Relaxed structures from a DFT study of atomic H adsorbed on bare rutile SnO2(110)

They can include metastable forms and reference structures, such as a clean host or a free molecule. Learned potentials proposed many of the starting structures, and made any amorphous part.

A slab (HO96Sn48, net moment 1 μB), relaxed in r2SCAN+rVV10 with the first 72 atoms held:
145
Lattice="11.7086 0 0 4.0184 10.9974 0 0 0 30" pbc="T T F"
O 7.163 0.916 5
O 9.784 2.749 5
O 12.405 4.582 5
O 3.318 6.415 5
O 5.939 8.248 5
O 8.56 10.081 5
Sn 5.852 0 6.164
Sn 8.473 1.833 6.164
Sn 11.095 3.666 6.164
Sn 13.716 5.498 6.164
Sn 4.628 7.331 6.164
Sn 7.25 9.164 6.164
O 9.682 0.104 6.285
O 4.644 1.728 6.286
O 12.303 1.937 6.285
O 7.265 3.561 6.286
O 3.216 3.77 6.285
O 9.886 5.394 6.286
O 5.837 5.603 6.285
O 12.507 7.226 6.286
O 8.458 7.436 6.285
O 3.42 9.059 6.286
O 11.079 9.269 6.285
O 6.041 10.892 6.286
Sn 11.706 0 6.57
Sn 2.619 1.833 6.57
Sn 5.24 3.666 6.57
Sn 7.861 5.498 6.57
Sn 10.482 7.331 6.57
Sn 13.104 9.164 6.57
O 7.163 0.916 7.616
O 9.784 2.749 7.616
O 12.405 4.582 7.616
O 3.318 6.415 7.616
O 5.939 8.248 7.616
O 8.56 10.08 7.616
O 11.706 0 8.556
O 2.619 1.833 8.556
O 5.24 3.666 8.556
O 7.861 5.499 8.556
O 10.482 7.332 8.556
O 13.103 9.165 8.556
Sn 7.163 0.916 9.634
Sn 9.784 2.749 9.634
Sn 12.405 4.582 9.634
Sn 3.317 6.415 9.634
Sn 5.939 8.248 9.634
Sn 8.56 10.081 9.634
O 9.226 0.756 9.745
O 5.099 1.077 9.744
O 11.848 2.589 9.745
O 7.72 2.91 9.744
O 2.76 4.421 9.745
O 10.341 4.743 9.744
O 5.381 6.254 9.745
O 12.962 6.576 9.744
O 8.002 8.087 9.745
O 3.875 8.409 9.744
O 10.623 9.92 9.745
O 6.496 10.242 9.744
Sn 1.308 0.916 9.898
Sn 3.929 2.749 9.898
Sn 6.551 4.582 9.898
Sn 9.172 6.415 9.898
Sn 11.793 8.248 9.898
Sn 14.414 10.081 9.898
O 11.706 0 11.166
O 2.619 1.833 11.166
O 5.24 3.666 11.166
O 7.861 5.498 11.166
O 10.482 7.331 11.166
O 13.104 9.164 11.166
O 7.169 0.908 11.726
O 9.79 2.74 11.725
O 12.41 4.573 11.726
O 3.31 6.427 11.726
O 5.93 8.26 11.725
O 8.551 10.091 11.726
Sn 5.852 0 12.994
Sn 8.472 1.834 12.99
Sn 11.094 3.668 12.99
Sn 13.715 5.499 12.994
Sn 4.628 7.331 12.99
Sn 7.25 9.165 12.99
O 3.18 3.831 13.145
O 11.034 9.323 13.145
Sn 11.706 0 13.248
O 9.65 0.159 13.184
O 4.688 1.676 13.15
Sn 2.627 1.84 13.227
O 12.263 1.986 13.184
O 7.305 3.505 13.156
O 9.924 5.337 13.156
O 5.797 5.661 13.152
O 12.541 7.167 13.15
O 8.417 7.493 13.152
O 3.458 9.012 13.187
Sn 13.094 9.159 13.227
O 6.072 10.84 13.187
Sn 5.243 3.669 13.255
Sn 7.86 5.5 13.252
Sn 10.478 7.33 13.255
O 7.17 0.91 14.344
O 9.787 2.745 14.335
O 12.408 4.573 14.344
O 3.316 6.42 14.342
O 5.938 8.249 14.335
O 8.556 10.084 14.342
O 2.651 1.865 15.25
O 13.062 9.146 15.25
O 11.705 0.002 15.337
O 5.242 3.675 15.284
O 7.858 5.503 15.28
O 10.473 7.333 15.284
Sn 7.162 0.913 16.329
Sn 9.772 2.767 16.313
Sn 12.408 4.581 16.33
Sn 3.313 6.419 16.327
Sn 5.943 8.242 16.315
Sn 8.558 10.087 16.327
O 9.215 0.807 16.637
Sn 1.371 0.963 16.612
O 5.132 1.027 16.62
O 11.803 2.617 16.637
O 7.756 2.847 16.621
O 2.721 4.475 16.627
O 10.387 4.687 16.621
O 5.332 6.319 16.632
O 12.998 6.528 16.62
O 7.958 8.156 16.632
O 3.909 8.383 16.608
O 10.587 9.975 16.628
Sn 14.348 10.038 16.612
O 6.508 10.201 16.608
Sn 3.951 2.768 16.744
Sn 6.552 4.588 16.731
Sn 9.165 6.416 16.732
Sn 11.768 8.234 16.744
O 2.605 1.827 17.883
O 5.252 3.674 17.917
O 7.863 5.496 17.902
O 10.47 7.323 17.917
O 13.114 9.176 17.883
O 4.047 10.954 17.896
H 11.589 0.168 18.823
